Relaxed crystal structures

NaV4O8 (Cm), relaxed in r2SCAN:
{"group": "Cm", "cell": {"a": 13.782, "b": 2.944, "c": 9.702, "beta": 133.76}, "sites": [["Na", "2a", 0, 0, 0], ["V", "2a", 0.0833, 0, 0.7568], ["V", "2a", 0.2726, 0, 0.4141], ["V", "2a", 0.6122, 0, 0.4647], ["V", "2a", 0.7974, 0, 0.1156], ["O", "2a", 0.2346, 0, 0.5772], ["O", "2a", 0.2719, 0, 0.2273], ["O", "2a", 0.2843, 0, 0.9757], ["O", "2a", 0.5954, 0, 0.6339], ["O", "2a", 0.5926, 0, 0.901], ["O", "2a", 0.6345, 0, 0.2852], ["O", "2a", 0.8932, 0, 0.5599], ["O", "2a", 0.9746, 0, 0.3061]]}

MgNi4O8 (R-3m), relaxed in r2SCAN:
{"group": "R-3m", "cell": {"a": 5.644, "c": 14.619}, "sites": [["Mg", "3a", 0, 0, 0], ["Ni", "3b", 0, 0, 0.5], ["Ni", "9d", 0.5, 0, 0.5], ["O", "6c", 0, 0, 0.2313], ["O", "18h", 0.1548, 0.8452, 0.0983]]}

CaMn4O8 (P-1), relaxed in r2SCAN:
{"group": "P-1", "cell": {"a": 5.68, "b": 5.825, "c": 5.809, "alpha": 89.6, "beta": 62.62, "gamma": 74.49}, "sites": [["Ca", "1a", 0, 0, 0], ["Mn", "2i", 0.0007, 0.4981, 0.7458], ["Mn", "2i", 0.4911, 0.5227, 0.2551], ["O", "2i", 0.2145, 0.3161, 0.905], ["O", "2i", 0.2212, 0.3341, 0.3981], ["O", "2i", 0.2464, 0.6901, 0.137], ["O", "2i", 0.2529, 0.6813, 0.6508]]}

CaMn4O8 (P21/c), relaxed in r2SCAN:
{"group": "P2_1/c", "cell": {"a": 5.603, "b": 11.38, "c": 8.81, "beta": 89.84}, "sites": [["Ca", "4e", 0.1325, 0.6695, 0.7492], ["Mn", "4e", 0.1275, 0.0954, 0.4214], ["Mn", "4e", 0.6219, 0.0929, 0.4183], ["Mn", "4e", 0.1285, 0.5932, 0.4192], ["Mn", "4e", 0.6234, 0.6303, 0.4365], ["O", "4e", 0.1218, 0.1471, 0.2152], ["O", "4e", 0.6266, 0.1486, 0.2155], ["O", "4e", 0.1194, 0.4809, 0.118], ["O", "4e", 0.6295, 0.4805, 0.1158], ["O", "4e", 0.1281, 0.8071, 0.5265], ["O", "4e", 0.6228, 0.8085, 0.5239], ["O", "4e", 0.1177, 0.4092, 0.4323], ["O", "4e", 0.6292, 0.4125, 0.436]]}

SrMn4O8 (I4/m), relaxed in r2SCAN:
{"group": "I4/m", "cell": {"a": 9.453, "c": 3.062}, "sites": [["Sr", "2a", 0, 0, 0], ["Mn", "8h", 0.1513, 0.334, 0], ["O", "8h", 0.044, 0.6656, 0], ["O", "8h", 0.312, 0.6469, 0]]}
